Relaxed structures: Fd-3m LiZn(100) on Pnma Pd3B(110)

5 cells of LiZn(100) on 2 of Pd3B(110), with [031] along [1-10]; the film is strained by +1.0% and −2.5% in the plane and +1.2% along its normal. The learned potential PET-MAD placed the film on the substrate, for up to three pairs of terminations. DFT then relaxed up to 6 Å on each side of the interface, with the rest of the substrate held and the rest of the film rigid, and the same atoms of each slab alone.

The interface (24 B, 40 Li, 72 Pd and 40 Zn atoms), relaxed in r2SCAN+rVV10:
176
Lattice="0 9.3727 0 -9.7034 0 0 0 0 38.4" pbc="T T F"
Pd -7.942 6.579 6.936
Pd -3.091 6.579 6.936
Pd -7.864 0.214 7.052
Pd -3.012 0.214 7.052
Pd -5.337 1.649 7.098
Pd -0.485 1.649 7.098
B -7.224 2.216 7.058
B -2.372 2.216 7.058
Pd -5.494 8.161 7.052
Pd -0.642 8.161 7.052
Pd -6.501 4.201 7.581
Pd -1.649 4.201 7.581
B -4.918 6.343 7.736
B -0.066 6.343 7.736
B -9.323 0.425 8.658
B -4.471 0.425 8.658
Pd -8.177 2.327 8.775
Pd -3.325 2.327 8.775
Pd -8.976 4.923 9.055
Pd -4.124 4.923 9.055
Pd -6.409 6.471 9.215
Pd -1.557 6.471 9.215
Pd -8.789 7.854 9.271
Pd -3.937 7.854 9.271
Pd -6.439 0.037 9.442
Pd -1.587 0.037 9.442
B -6.963 4.458 9.654
B -2.112 4.458 9.654
Pd -5.74 2.707 9.907
Pd -0.889 2.707 9.907
Pd -8.841 0.673 10.84
Pd -3.99 0.673 10.84
B -7.57 8.292 11.011
B -2.718 8.292 11.011
Pd -8.059 3.404 11.321
Pd -3.207 3.404 11.321
Pd -5.71 4.926 11.463
Pd -0.859 4.926 11.463
Pd -8.124 6.254 11.473
Pd -3.272 6.254 11.473
Pd -5.606 7.802 11.638
Pd -0.754 7.802 11.638
B -5.167 2.894 11.964
B -0.315 2.894 11.964
Pd -6.431 1.124 12.096
Pd -1.579 1.124 12.096
Pd -8.124 8.466 13.061
Pd -3.272 8.466 13.061
B -9.388 6.696 13.193
B -4.537 6.696 13.193
Pd -8.941 1.774 13.521
Pd -4.09 1.774 13.521
Pd -6.431 3.332 13.684
Pd -1.579 3.332 13.684
Pd -8.857 4.66 13.695
Pd -4.005 4.66 13.695
Pd -6.503 6.211 13.828
Pd -1.655 6.205 13.832
B -6.968 1.315 14.19
B -2.127 1.28 14.163
Pd -5.682 8.936 14.304
Pd -0.836 8.896 14.309
Pd -8.827 6.849 15.252
Pd -3.974 6.87 15.269
B -7.564 5.045 15.367
B -2.749 5.104 15.426
Pd -8.054 0.173 15.728
Pd -3.207 0.154 15.742
Pd -5.714 1.745 15.928
Pd -0.892 1.732 15.878
Pd -8.129 3.036 15.932
Pd -3.299 3.102 15.945
Pd -5.613 4.625 16.091
Pd -0.783 4.595 16.068
Pd -6.397 7.331 16.394
Pd -1.531 7.257 16.441
B -5.168 9.145 16.435
B -0.328 9.121 16.404
Pd -8.199 5.251 17.466
B -9.439 3.427 17.618
Pd -3.286 5.339 17.56
B -4.56 3.486 17.704
Pd -8.954 7.91 17.956
Pd -1.694 0.004 18.126
Pd -9.01 1.412 18.102
Pd -4.007 1.466 18.118
Pd -4.197 7.946 18.07
Pd -6.563 0.127 18.155
Pd -1.701 3.013 18.274
B -6.984 7.442 18.318
Pd -6.537 3.049 18.372
B -2.211 7.318 18.36
Pd -5.796 5.81 18.666
Pd -0.907 5.783 18.863
Pd -8.982 3.728 19.74
Pd -4.156 3.835 19.81
Zn -8.142 6.163 19.905
Li -5.223 1.614 20.103
Li -0.523 8.024 20.082
Li -0.911 1.364 20.197
Zn -7.689 1.495 20.224
Li -3.121 6.348 20.246
Zn -3.331 9.159 20.15
Li -6.306 8.281 20.365
Zn -1.747 3.954 20.596
Zn -5.592 5.723 21.055
Li -6.773 3.572 21.495
Li -0.424 5.792 21.706
Li -3.091 1.959 21.845
Zn -9.487 2.839 22.066
Li -8.616 9.29 22.125
Zn -3.697 4.636 22.236
Zn -1.933 8.595 22.212
Zn -5.927 0.854 22.301
Zn -7.579 6.674 22.286
Li -4.583 7.723 22.332
Zn -0.885 1.07 23.594
Li -1.688 3.816 23.585
Zn -2.623 6.533 23.608
Zn -4.897 2.851 23.663
Zn -8.521 4.692 23.681
Li -5.691 5.598 23.727
Li -9.627 7.501 23.748
Li -3.808 0.214 23.805
Li -7.704 1.982 23.768
Zn -6.696 8.435 23.843
Li -3.717 4.71 25.216
Li -1.839 8.507 25.23
Zn -8.646 0.046 25.282
Li -5.738 1 25.331
Zn -2.752 1.979 25.275
Li -9.6 2.865 25.303
Zn -0.852 5.647 25.322
Li -7.67 6.573 25.307
Zn -4.701 7.549 25.284
Zn -6.674 3.79 25.35
Zn -3.762 0.049 26.829
Li -0.849 0.985 26.834
Zn -7.643 1.924 26.829
Li -4.731 2.86 26.834
Zn -1.821 3.799 26.829
Li -8.612 4.734 26.834
Zn -5.702 5.673 26.829
Li -2.79 6.609 26.834
Zn -9.584 7.548 26.829
Li -6.671 8.483 26.834
Li -8.611 0.048 28.284
Li -2.789 1.923 28.284
Li -6.671 3.797 28.284
Li -0.849 5.672 28.284
Li -4.73 7.546 28.284
Zn -5.703 0.988 28.361
Zn -9.584 2.863 28.361
Zn -3.762 4.737 28.361
Zn -7.644 6.612 28.361
Zn -1.822 8.486 28.361
Li -3.764 0.051 29.794
Li -7.645 1.925 29.794
Li -1.823 3.8 29.794
Li -5.705 5.674 29.794
Li -9.586 7.549 29.794
Zn -0.847 0.988 29.901
Zn -4.728 2.862 29.901
Zn -8.61 4.737 29.901
Zn -2.788 6.611 29.901
Zn -6.669 8.486 29.901
Zn -8.608 0.048 31.215
Zn -2.786 1.922 31.215
Zn -6.668 3.797 31.215
Zn -0.846 5.671 31.215
Zn -4.727 7.546 31.215
Li -5.701 0.988 31.662
Li -9.582 2.862 31.662
Li -3.76 4.737 31.662
Li -7.641 6.611 31.662
Li -1.819 8.486 31.662

The strained slab of Fd-3m LiZn(100) alone (40 Li and 40 Zn atoms), relaxed in r2SCAN+rVV10:
80
Lattice="0 9.3727 0 -9.7034 0 0 0 0 25.6" pbc="T T F"
Li -0.832 0.989 7.022
Li -4.713 2.863 7.022
Li -8.595 4.738 7.022
Li -2.773 6.612 7.022
Li -6.654 8.487 7.022
Zn -3.743 0.052 7.509
Zn -7.624 1.926 7.509
Zn -1.802 3.801 7.509
Zn -5.683 5.676 7.509
Zn -9.565 7.55 7.509
Zn -5.683 0.989 8.861
Zn -9.565 2.863 8.861
Zn -3.743 4.738 8.861
Zn -7.624 6.612 8.861
Zn -1.802 8.487 8.861
Li -8.594 0.051 8.957
Li -2.772 1.926 8.957
Li -6.653 3.8 8.957
Li -0.831 5.675 8.957
Li -4.713 7.55 8.957
Li -3.742 0.051 10.527
Zn -0.831 0.988 10.485
Li -7.624 1.926 10.527
Zn -4.713 2.863 10.485
Li -1.802 3.8 10.527
Zn -8.594 4.737 10.485
Li -5.683 5.675 10.527
Zn -2.772 6.612 10.485
Li -9.564 7.55 10.527
Zn -6.653 8.486 10.485
Zn -8.593 0.051 12.047
Li -5.683 0.988 12.047
Zn -2.771 1.925 12.047
Li -9.565 2.862 12.047
Zn -6.652 3.8 12.047
Li -3.743 4.737 12.047
Zn -0.83 5.675 12.047
Li -7.624 6.612 12.047
Zn -4.712 7.549 12.047
Li -1.802 8.486 12.047
Zn -3.742 0.051 13.548
Zn -7.623 1.926 13.548
Zn -1.801 3.8 13.548
Zn -5.683 5.675 13.548
Zn -9.564 7.549 13.548
Li -0.83 0.987 13.553
Li -4.711 2.861 13.553
Li -8.592 4.736 13.553
Li -2.77 6.61 13.553
Li -6.652 8.485 13.553
Li -8.592 0.05 15.002
Li -2.77 1.925 15.002
Li -6.651 3.799 15.002
Li -0.829 5.673 15.002
Li -4.71 7.548 15.002
Zn -5.683 0.99 15.079
Zn -9.565 2.864 15.079
Zn -3.743 4.739 15.079
Zn -7.624 6.613 15.079
Zn -1.802 8.488 15.079
Li -3.744 0.052 16.512
Li -7.626 1.927 16.512
Li -1.804 3.801 16.512
Li -5.685 5.676 16.512
Li -9.566 7.551 16.512
Zn -0.827 0.99 16.619
Zn -4.709 2.864 16.619
Zn -8.59 4.739 16.619
Zn -2.768 6.613 16.619
Zn -6.649 8.488 16.619
Zn -8.589 0.05 17.933
Zn -2.767 1.924 17.933
Zn -6.648 3.799 17.933
Zn -0.826 5.673 17.933
Zn -4.707 7.548 17.933
Li -5.681 0.99 18.381
Li -9.562 2.864 18.381
Li -3.74 4.739 18.381
Li -7.622 6.613 18.381
Li -1.8 8.488 18.381

The interface (24 B, 40 Li, 72 Pd and 40 Zn atoms), relaxed in r2SCAN+rVV10:
176
Lattice="0 9.3727 0 -9.7034 0 0 0 0 38.4" pbc="T T F"
Pd -8.718 3.731 6.895
Pd -3.866 3.731 6.895
B -7.557 2.156 7.239
B -2.706 2.156 7.239
Pd -8.088 6.48 7.351
Pd -3.236 6.48 7.351
Pd -8.091 0.136 7.466
Pd -3.239 0.136 7.466
Pd -5.655 8.049 7.491
Pd -0.803 8.049 7.491
Pd -5.601 1.644 7.598
Pd -0.749 1.644 7.598
Pd -6.324 4.351 8.018
Pd -1.472 4.351 8.018
B -5.12 6.129 8
B -0.269 6.129 8
B -9.364 0.459 9.16
B -4.513 0.459 9.16
Pd -8.148 2.288 9.184
Pd -3.296 2.288 9.184
Pd -8.903 4.946 9.546
Pd -4.051 4.946 9.546
Pd -6.413 6.507 9.695
Pd -1.562 6.507 9.695
Pd -8.826 7.854 9.691
Pd -3.974 7.854 9.691
Pd -6.477 0.032 9.851
Pd -1.625 0.032 9.851
B -6.919 4.48 10.127
B -2.067 4.48 10.127
Pd -5.715 2.717 10.335
Pd -0.864 2.717 10.335
Pd -8.849 0.675 11.291
Pd -3.997 0.675 11.291
B -7.59 8.278 11.421
B -2.739 8.278 11.421
Pd -8.044 3.393 11.765
Pd -3.193 3.393 11.765
Pd -5.698 4.93 11.902
Pd -0.847 4.93 11.902
Pd -8.124 6.258 11.913
Pd -3.272 6.258 11.913
Pd -5.614 7.816 12.076
Pd -0.762 7.816 12.076
B -5.167 2.894 12.404
B -0.315 2.894 12.404
Pd -6.431 1.124 12.536
Pd -1.579 1.124 12.536
Pd -8.124 8.466 13.501
Pd -3.272 8.466 13.501
B -9.388 6.696 13.633
B -4.537 6.696 13.633
Pd -8.941 1.774 13.96
Pd -4.09 1.774 13.96
Pd -6.436 3.329 14.106
Pd -1.568 3.324 14.133
Pd -8.868 4.664 14.145
Pd -4.007 4.653 14.122
Pd -6.522 6.209 14.266
Pd -1.656 6.224 14.274
B -6.987 1.284 14.617
B -2.112 1.314 14.632
Pd -5.698 8.877 14.738
Pd -0.841 8.922 14.763
Pd -3.987 6.848 15.703
Pd -8.856 6.871 15.722
B -2.739 5.075 15.813
B -7.607 5.1 15.861
Pd -8.083 0.151 16.208
Pd -3.182 0.179 16.176
Pd -5.693 1.706 16.296
Pd -3.231 3.049 16.347
Pd -8.093 3.061 16.346
Pd -0.822 1.706 16.424
Pd -5.599 4.63 16.461
Pd -0.784 4.632 16.529
B -5.187 9.068 16.804
Pd -6.41 7.228 16.885
Pd -1.593 7.272 16.907
B -0.339 9.054 16.878
B -9.525 3.275 17.816
B -4.626 3.44 17.885
Pd -3.23 5.213 17.996
Pd -8.248 5.264 17.999
Pd -4.061 7.957 18.36
Pd -4.111 1.508 18.539
Pd -9.164 7.879 18.524
Pd -6.563 9.37 18.503
Pd -1.728 0.122 18.652
Pd -8.91 1.462 18.726
Pd -6.506 2.961 18.672
B -7.178 7.269 18.765
Pd -1.595 3.07 18.891
B -2.004 7.371 18.879
Pd -5.744 5.692 19.175
Li -8.99 3.735 19.958
Pd -0.929 5.997 20.039
Li -4.053 3.803 20.067
Zn -3.512 6.387 20.274
Li -5.622 7.932 20.352
Li -5.7 1.257 20.525
Zn -7.959 6.212 20.52
Zn -2.817 1.577 20.646
Zn -8.225 9.076 20.578
Zn -6.551 3.916 20.934
Li -1.393 8.455 20.885
Zn -0.347 1.585 21.043
Li -1.72 3.959 21.65
Li -7.626 1.853 22.105
Li -5.39 5.795 22.056
Li -3.844 9.005 22.108
Zn -4.545 2.675 22.343
Zn -8.61 4.579 22.319
Li -9.512 7.109 22.288
Zn -2.526 6.471 22.423
Zn -6.844 8.378 22.521
Li -9.039 0.082 23.444
Li -2.406 1.628 23.424
Zn -5.611 0.836 23.719
Zn -9.619 2.746 23.664
Li -6.517 3.67 23.72
Zn -3.59 4.559 23.738
Zn -7.51 6.343 23.826
Li -4.687 7.406 23.91
Zn -1.776 8.306 23.871
Li -0.783 5.401 23.962
Zn -7.614 1.712 25.23
Li -4.575 2.651 25.275
Zn -1.773 3.534 25.347
Li -8.522 4.503 25.332
Zn -9.484 7.422 25.295
Li -6.709 8.377 25.285
Zn -3.661 9.312 25.313
Zn -5.601 5.463 25.369
Li -2.744 6.402 25.379
Li -0.788 0.84 25.457
Li -5.631 0.8 26.875
Zn -2.721 1.739 26.87
Li -9.512 2.674 26.875
Zn -6.602 3.613 26.87
Li -3.69 4.549 26.875
Zn -0.78 5.488 26.87
Li -7.571 6.423 26.875
Zn -4.662 7.362 26.87
Li -1.749 8.298 26.875
Zn -8.543 9.237 26.87
Li -7.571 1.738 28.325
Li -1.749 3.612 28.325
Li -5.63 5.487 28.325
Li -9.511 7.361 28.325
Li -3.689 9.236 28.325
Zn -0.781 0.803 28.402
Zn -4.662 2.677 28.402
Zn -8.544 4.552 28.402
Zn -2.722 6.426 28.402
Zn -6.603 8.301 28.402
Li -2.723 1.74 29.835
Li -6.604 3.615 29.835
Li -0.783 5.489 29.835
Li -4.664 7.364 29.835
Li -8.545 9.238 29.835
Zn -5.628 0.803 29.941
Zn -9.51 2.677 29.941
Zn -3.688 4.552 29.941
Zn -7.569 6.426 29.941
Zn -1.747 8.301 29.941
Zn -7.568 1.737 31.255
Zn -1.746 3.612 31.255
Zn -5.627 5.486 31.255
Zn -9.508 7.361 31.255
Zn -3.686 9.235 31.255
Li -0.779 0.802 31.703
Li -4.66 2.677 31.703
Li -8.541 4.552 31.703
Li -2.719 6.426 31.703
Li -6.601 8.301 31.703

The interface (24 B, 40 Li, 72 Pd and 40 Zn atoms), relaxed in r2SCAN+rVV10:
176
Lattice="0 9.3727 0 -9.7034 0 0 0 0 38.4" pbc="T T F"
Pd -5.588 5.835 6.672
Pd -0.736 5.835 6.672
Pd -8.718 3.805 7.452
Pd -3.866 3.805 7.452
B -7.47 2.295 7.87
B -2.619 2.295 7.87
Pd -7.963 6.585 7.886
Pd -3.112 6.585 7.886
Pd -7.986 0.211 8.009
Pd -3.134 0.211 8.009
Pd -5.531 1.657 8.144
Pd -0.68 1.657 8.144
Pd -5.558 8.193 8.086
Pd -0.706 8.193 8.086
B -5.024 6.204 8.583
B -0.172 6.204 8.583
Pd -6.363 4.216 8.698
Pd -1.512 4.216 8.698
B -9.356 0.403 9.644
B -4.504 0.403 9.644
Pd -8.183 2.269 9.776
Pd -3.331 2.269 9.776
Pd -8.905 4.964 10.103
Pd -4.053 4.964 10.103
Pd -6.384 6.506 10.234
Pd -1.532 6.506 10.234
Pd -8.787 7.838 10.268
Pd -3.935 7.838 10.268
Pd -6.462 0.042 10.445
Pd -1.61 0.042 10.445
B -6.927 4.495 10.746
B -2.075 4.495 10.746
Pd -5.728 2.695 10.942
Pd -0.876 2.695 10.942
Pd -8.851 0.653 11.861
Pd -3.999 0.653 11.861
B -7.582 8.286 12.007
B -2.731 8.286 12.007
Pd -8.039 3.372 12.321
Pd -3.188 3.372 12.321
Pd -5.698 4.93 12.485
Pd -0.847 4.93 12.485
Pd -8.124 6.258 12.495
Pd -3.272 6.258 12.495
Pd -5.614 7.816 12.659
Pd -0.762 7.816 12.659
B -5.167 2.894 12.987
B -0.315 2.894 12.987
Pd -6.431 1.124 13.118
Pd -1.579 1.124 13.118
Pd -8.124 8.466 14.084
Pd -3.272 8.466 14.084
B -9.388 6.696 14.215
B -4.537 6.696 14.215
Pd -8.941 1.736 14.521
Pd -4.067 1.771 14.557
Pd -6.399 3.338 14.685
Pd -1.57 3.292 14.715
Pd -8.85 4.652 14.67
Pd -3.993 4.669 14.725
Pd -1.673 6.227 14.823
Pd -6.504 6.217 14.857
B -6.961 1.335 15.242
B -2.112 1.28 15.253
Pd -5.717 8.911 15.329
Pd -0.851 8.901 15.353
Pd -8.827 6.854 16.265
Pd -4.027 6.875 16.32
B -7.607 5.088 16.406
B -2.703 5.12 16.424
Pd -8.052 0.164 16.82
Pd -3.228 0.169 16.835
Pd -8.104 3.012 16.804
Pd -5.598 1.724 16.953
Pd -0.83 1.662 17.008
Pd -3.225 3.115 16.98
Pd -0.754 4.627 16.981
Pd -5.628 4.644 17.089
Pd -1.547 7.206 17.444
B -5.218 9.019 17.369
B -0.331 9.033 17.48
Pd -6.505 7.252 17.551
B -4.735 3.426 18.515
B -8.934 3.121 18.638
Pd -8.199 5.176 18.563
Pd -3.263 5.293 18.624
Pd -8.931 7.797 18.977
Pd -6.394 0.261 19.134
Pd -4.406 7.855 19.096
Pd -1.799 9.256 19.15
Pd -6.73 2.952 19.241
Pd -1.219 3.23 19.215
B -2.439 7.263 19.269
Pd -3.757 1.856 19.416
Pd -9.035 1.211 19.538
Li -5.754 5.483 19.586
Zn -0.787 5.738 19.604
B -6.866 7.591 19.564
Li -8.792 3.531 20.78
Zn -1.593 1.555 20.999
Zn -5.05 3.311 21.005
Li -2.611 4.294 20.964
Li -0.697 8.08 21.021
Zn -7.799 8.801 21.097
Li -4.572 0.203 21.151
Zn -3.308 6.932 21.174
Li -8.35 6.284 21.255
Li -6.912 1.732 21.626
Zn -5.81 7.228 21.603
Zn -6.946 4.366 22.334
Zn -9.326 0.832 22.398
Zn -3.378 2.346 22.541
Li -0.638 3.46 22.588
Zn -1.484 6.135 22.605
Li -2.355 9.067 22.629
Li -4.421 5.182 22.666
Li -7.131 8.978 23.671
Li -3.712 7.261 23.835
Zn -0.196 8.027 23.776
Zn -8.185 2.561 23.906
Li -9.045 5.345 23.899
Zn -6.43 6.283 23.936
Li -5.363 3.187 23.982
Zn -4.405 0.611 24.065
Li -1.45 1.552 24.108
Zn -2.487 4.309 24.056
Li -1.456 6.281 25.43
Li -9.137 0.582 25.463
Zn -4.401 5.281 25.524
Zn -2.463 8.989 25.549
Zn -6.349 1.489 25.568
Li -3.408 2.49 25.615
Zn -0.449 3.458 25.552
Li -7.245 4.352 25.571
Zn -8.23 7.201 25.58
Li -5.4 8.088 25.635
Li -4.373 0.599 27.089
Zn -1.464 1.538 27.084
Li -8.255 2.473 27.089
Zn -5.345 3.412 27.084
Li -2.433 4.348 27.089
Zn -9.226 5.287 27.084
Li -6.314 6.222 27.089
Zn -3.404 7.162 27.084
Li -0.492 8.097 27.089
Zn -7.286 9.036 27.084
Li -6.314 1.536 28.539
Li -0.492 3.411 28.539
Li -4.373 5.286 28.539
Li -8.254 7.16 28.539
Li -2.432 9.035 28.539
Zn -9.227 0.602 28.616
Zn -3.405 2.476 28.616
Zn -7.286 4.351 28.616
Zn -1.464 6.225 28.616
Zn -5.346 8.1 28.616
Li -1.466 1.539 30.049
Li -5.347 3.413 30.049
Li -9.229 5.288 30.049
Li -3.407 7.162 30.049
Li -7.288 9.037 30.049
Zn -4.371 0.602 30.155
Zn -8.253 2.476 30.155
Zn -2.43 4.351 30.155
Zn -6.312 6.225 30.155
Zn -0.49 8.1 30.155
Zn -6.31 1.536 31.469
Zn -0.488 3.411 31.469
Zn -4.37 5.285 31.469
Zn -8.251 7.16 31.469
Zn -2.429 9.034 31.469
Li -9.225 0.602 31.917
Li -3.403 2.476 31.917
Li -7.284 4.351 31.917
Li -1.462 6.225 31.917
Li -5.343 8.1 31.917
